Relaxed surfaces of Li6CaCl8 (Fm-3m)

Miller indices refer to the conventional cell with roughly a = 10.4 Å. A slab's termination, or an adsorbate's site, needn't be the most stable one. Unless it was free, the lattice is the bulk crystal's, which may come from another functional.

A (100) slab (2 Ca, 16 Cl and 12 Li atoms), relaxed in r2SCAN+rVV10 with the first 15 atoms held:
30
Lattice="7.3324 0 0 0 7.3324 0 0 0 22.8559" pbc="T T F"
Ca 0 0 10.161
Li 3.666 0 10.161
Cl 1.875 1.875 10.161
Cl 5.458 1.875 10.161
Li 0 3.666 10.161
Cl 1.875 5.458 10.161
Cl 5.458 5.458 10.161
Cl 3.666 3.666 12.695
Cl 0 0 12.812
Cl 3.666 0 12.753
Li 1.833 1.833 12.753
Li 5.499 1.833 12.753
Cl 0 3.666 12.753
Li 1.833 5.499 12.753
Li 5.499 5.499 12.753
Cl 3.666 3.666 7.23
Cl 0 0 7.46
Cl 3.666 0 7.637
Cl 0 3.666 7.637
Li 1.952 1.952 7.702
Li 5.381 1.952 7.702
Li 1.952 5.381 7.702
Li 5.381 5.381 7.702
Li 3.666 0 15.155
Li 0 3.666 15.155
Cl 1.809 1.809 15.354
Cl 5.524 1.809 15.354
Ca 3.666 3.666 15.359
Cl 1.809 5.524 15.354
Cl 5.524 5.524 15.354

A (110) slab (3 Ca, 24 Cl and 18 Li atoms), relaxed in r2SCAN+rVV10:
45
Lattice="7.3324 0 0 0 10.3696 0 0 0 26.1016" pbc="T T F"
Cl 2.426 5.185 7.422
Cl 2.086 0 7.572
Li 1.921 3.006 8.003
Li 1.921 7.364 8.003
Ca 0.023 0 9.201
Cl 0.001 2.644 9.338
Cl 0.001 7.726 9.338
Cl 3.631 2.558 9.538
Li 3.604 5.185 9.463
Cl 3.631 7.812 9.538
Li 3.423 0 9.65
Cl 5.453 0 11.103
Cl 5.503 5.185 11.144
Li 1.783 2.584 11.238
Li 5.478 2.608 11.164
Cl 1.736 5.185 11.192
Li 1.783 7.786 11.238
Li 5.478 7.762 11.164
Cl 1.688 0 11.28
Li 7.187 0 13.051
Cl 3.619 2.525 13.051
Cl 7.246 2.597 13.051
Ca 3.64 5.185 13.051
Li 7.299 5.185 13.051
Cl 3.619 7.844 13.051
Cl 7.246 7.773 13.051
Cl 1.688 0 14.822
Li 1.783 2.584 14.863
Li 5.478 2.608 14.937
Cl 1.736 5.185 14.909
Li 1.783 7.786 14.863
Li 5.478 7.762 14.937
Cl 5.453 0 14.999
Cl 5.503 5.185 14.958
Li 3.423 0 16.452
Cl 3.631 2.558 16.564
Li 3.604 5.185 16.639
Cl 3.631 7.812 16.564
Cl 0.001 2.644 16.763
Cl 0.001 7.726 16.763
Ca 0.023 0 16.901
Li 1.921 3.006 18.098
Li 1.921 7.364 18.098
Cl 2.086 0 18.53
Cl 2.426 5.185 18.68

A (210) slab (5 Ca, 40 Cl and 30 Li atoms), relaxed in r2SCAN+rVV10 with the first 30 atoms held:
75
Lattice="10.3696 0 0 -5.1848 11.5936 0 0 0 27.8517" pbc="T T F"
Cl 0 10.46 12.147
Cl 2.534 4.637 12.2
Ca 5.185 4.637 12.2
Cl 7.836 4.637 12.2
Li -2.592 10.434 12.2
Li 2.592 10.434 12.2
Cl 5.185 10.408 12.252
Cl 0 6.904 13.333
Li 0 1.159 13.359
Cl 2.592 1.159 13.359
Li 5.185 1.159 13.359
Cl 7.777 1.159 13.359
Li -2.592 6.956 13.359
Li 2.592 6.956 13.359
Cl 5.185 7.009 13.385
Cl 0 3.504 14.466
Li 2.592 3.478 14.519
Li 7.777 3.478 14.519
Cl -2.651 9.275 14.519
Ca 0 9.275 14.519
Cl 2.651 9.275 14.519
Cl 5.185 3.452 14.571
Li 2.592 0 15.678
Li 7.777 0 15.678
Cl 5.185 0.052 15.704
Cl -2.592 5.797 15.678
Li 0 5.797 15.678
Cl 2.592 5.797 15.678
Li 5.185 5.797 15.678
Cl 5.185 11.541 15.652
Cl 5.185 1.768 7.302
Cl 0 1.479 7.563
Li 2.963 1.508 7.968
Li 7.406 1.508 7.968
Li 5.185 3.563 8.822
Li 0 3.603 8.942
Cl 2.573 3.648 8.883
Cl 7.797 3.648 8.883
Cl 0 6.048 9.592
Ca 0 0.074 9.788
Cl 5.185 5.939 9.815
Cl 2.639 0.066 9.859
Cl 7.731 0.066 9.859
Li -2.362 5.819 10.068
Li 2.362 5.819 10.068
Li 2.589 2.326 11.04
Cl 5.185 2.273 11.025
Li 7.781 2.326 11.04
Cl 0 2.351 11.127
Li 0 7.955 11.092
Cl -2.615 8.094 11.106
Cl 2.615 8.094 11.106
Li 5.185 8.031 11.293
Ca 0 2.336 16.849
Cl 2.626 2.37 16.823
Cl 7.743 2.37 16.823
Cl 5.185 8 16.806
Li -2.598 8.103 16.816
Li 2.598 8.103 16.816
Cl 0 8.072 16.889
Li 2.621 4.679 17.81
Li 7.749 4.679 17.81
Li 5.185 10.13 17.829
Cl -2.647 10.375 17.85
Li 0 10.402 17.921
Cl 2.647 10.375 17.85
Cl 0 4.676 18.011
Cl 5.185 4.629 18.057
Cl -2.538 6.915 19.186
Cl 2.538 6.915 19.186
Ca 5.185 6.976 19.279
Li -2.181 9.179 19.822
Li 2.181 9.179 19.822
Cl 5.185 9.45 20.206
Cl 0 9.863 20.218

A (111) slab (4 Ca, 32 Cl and 24 Li atoms), relaxed in r2SCAN+rVV10:
60
Lattice="7.3324 0 0 0 12.7002 0 0 0 26.9938" pbc="T T F"
Li 0.247 2.096 8.028
Li 5.35 5.543 8.061
Li 5.623 11.658 8.125
Cl 5.667 3.278 8.531
Cl 5.543 9.553 8.93
Cl 0.078 0.062 8.982
Cl 3.851 0.149 8.963
Cl 1.998 3.118 9.02
Cl 7.205 6.511 8.971
Cl 1.633 9.491 9.005
Cl 3.612 6.325 9.211
Li 1.789 7.533 10.329
Ca 0.044 4.307 10.421
Ca 3.55 10.568 10.375
Li 5.388 7.451 10.539
Li 0.012 10.426 10.499
Li 1.919 1.083 10.553
Li 5.523 0.933 10.672
Li 3.56 4.425 10.706
Cl 7.312 2.109 11.942
Cl 3.696 2.163 11.975
Cl 5.479 5.258 12.045
Cl 7.274 8.45 12.041
Cl 3.619 8.471 12.035
Cl 5.483 11.614 11.981
Cl 1.779 11.719 12
Cl 1.811 5.31 12.115
Li 1.836 3.185 13.519
Li 5.502 3.165 13.475
Li 7.306 6.408 13.518
Li 1.785 9.524 13.509
Li 5.451 9.526 13.485
Li 3.639 12.643 13.476
Cl 5.478 1.04 14.878
Cl 1.813 1.092 14.949
Cl 0.03 4.187 15.018
Cl 5.446 7.331 14.993
Cl 1.817 7.436 15.013
Cl 3.608 10.6 14.953
Cl 7.285 10.58 14.959
Cl 3.645 4.241 15.052
Li 7.226 1.925 16.288
Li 1.856 5.417 16.322
Li 5.586 5.267 16.441
Li 3.678 8.624 16.495
Li 1.722 11.599 16.455
Ca 3.71 2.043 16.572
Ca 7.216 8.482 16.619
Li 5.455 11.517 16.665
Cl 7.278 0.025 17.783
Cl 5.664 3.232 17.974
Cl 0.185 6.201 18.031
Cl 3.745 6.289 18.012
Cl 5.3 9.56 17.989
Cl 3.538 12.539 18.023
Cl 1.876 9.497 18.064
Cl 2.001 3.072 18.463
Li 1.683 0.808 18.933
Li 1.956 7.393 18.869
Li 3.913 4.254 18.966

A (210) slab (5 Ca, 40 Cl and 30 Li atoms), relaxed in r2SCAN+rVV10 with the first 30 atoms held:
75
Lattice="10.3696 0 0 -5.1848 11.5936 0 0 0 27.773" pbc="T T F"
Li 0 1.159 12.147
Cl 2.592 1.159 12.147
Li 5.185 1.159 12.147
Cl 7.777 1.159 12.147
Cl 0 6.904 12.121
Li -2.592 6.956 12.147
Li 2.592 6.956 12.147
Cl 5.185 7.009 12.174
Cl 0 3.504 13.254
Li 2.592 3.478 13.307
Li 7.777 3.478 13.307
Cl -2.651 9.275 13.307
Ca 0 9.275 13.307
Cl 2.651 9.275 13.307
Cl 5.185 3.452 13.359
Cl 5.185 11.541 14.44
Li 2.592 0 14.466
Li 7.777 0 14.466
Cl 5.185 0.052 14.492
Cl -2.592 5.797 14.466
Li 0 5.797 14.466
Cl 2.592 5.797 14.466
Li 5.185 5.797 14.466
Ca 0 2.319 15.626
Cl 2.651 2.319 15.626
Cl 7.719 2.319 15.626
Li -2.592 8.116 15.626
Li 2.592 8.116 15.626
Cl 5.185 8.142 15.573
Cl 0 8.089 15.678
Cl 2.597 3.699 7.71
Cl 7.773 3.699 7.71
Li 5.185 3.718 7.804
Li 0 3.828 8.051
Cl 0 6.158 8.42
Cl 5.185 5.993 8.626
Li -2.392 5.856 8.837
Li 2.392 5.856 8.837
Cl 0 2.254 9.781
Cl 5.185 2.271 9.763
Li 2.351 2.591 9.85
Li 8.019 2.591 9.85
Li 0 8.042 9.937
Cl -2.6 8.12 9.915
Cl 2.6 8.12 9.915
Li 5.185 8.218 10.056
Cl 5.185 10.496 10.768
Cl 0 10.443 10.884
Ca 5.185 4.651 10.967
Cl 2.52 4.688 11.088
Cl 7.85 4.688 11.088
Li -2.833 10.298 11.128
Li 2.833 10.298 11.128
Li 2.54 4.793 16.619
Li 7.829 4.793 16.619
Cl 0 4.724 16.741
Cl -2.58 10.387 16.712
Cl 2.58 10.387 16.712
Cl 5.185 4.609 16.758
Li 0 10.427 16.799
Li 5.185 10.422 16.806
Li 2.529 0.884 17.925
Li 7.841 0.884 17.925
Cl 0 1.025 17.949
Cl 5.185 1.123 17.923
Ca 5.185 6.935 17.943
Cl -2.556 6.948 17.96
Cl 2.556 6.948 17.96
Li -2.607 9.337 18.926
Li 2.607 9.337 18.926
Cl 0 9.183 19.083
Cl 5.185 9.273 19.125
Cl -2.594 11.506 20.204
Ca 0 11.507 20.2
Cl 2.594 11.506 20.204

A (100) slab (3 Ca, 24 Cl and 18 Li atoms), relaxed in r2SCAN+rVV10 with the first 15 atoms held:
45
Lattice="7.3324 0 0 0 7.3324 0 0 0 28.0407" pbc="T T F"
Cl 3.666 3.666 12.695
Cl 0 0 12.812
Cl 3.666 0 12.753
Li 1.833 1.833 12.753
Li 5.499 1.833 12.753
Cl 0 3.666 12.753
Li 1.833 5.499 12.753
Li 5.499 5.499 12.753
Li 3.666 0 15.346
Cl 1.792 1.792 15.346
Cl 5.541 1.792 15.346
Li 0 3.666 15.346
Ca 3.666 3.666 15.346
Cl 1.792 5.541 15.346
Cl 5.541 5.541 15.346
Cl 3.666 3.666 7.227
Cl 0 0 7.431
Cl 3.666 0 7.647
Cl 0 3.666 7.647
Li 1.958 1.958 7.722
Li 5.374 1.958 7.722
Li 1.958 5.374 7.722
Li 5.374 5.374 7.722
Ca 0 0 10.111
Li 3.666 0 10.143
Li 0 3.666 10.143
Cl 1.88 1.88 10.187
Cl 5.452 1.88 10.187
Cl 1.88 5.452 10.187
Cl 5.452 5.452 10.187
Cl 3.666 0 17.906
Cl 0 3.666 17.906
Cl 0 0 17.958
Li 1.832 1.832 17.98
Li 5.501 1.832 17.98
Cl 3.666 3.666 18.004
Li 1.832 5.501 17.98
Li 5.501 5.501 17.98
Li 3.666 0 20.318
Li 0 3.666 20.318
Ca 0 0 20.611
Cl 1.859 1.859 20.552
Cl 5.473 1.859 20.552
Cl 1.859 5.473 20.552
Cl 5.473 5.473 20.552
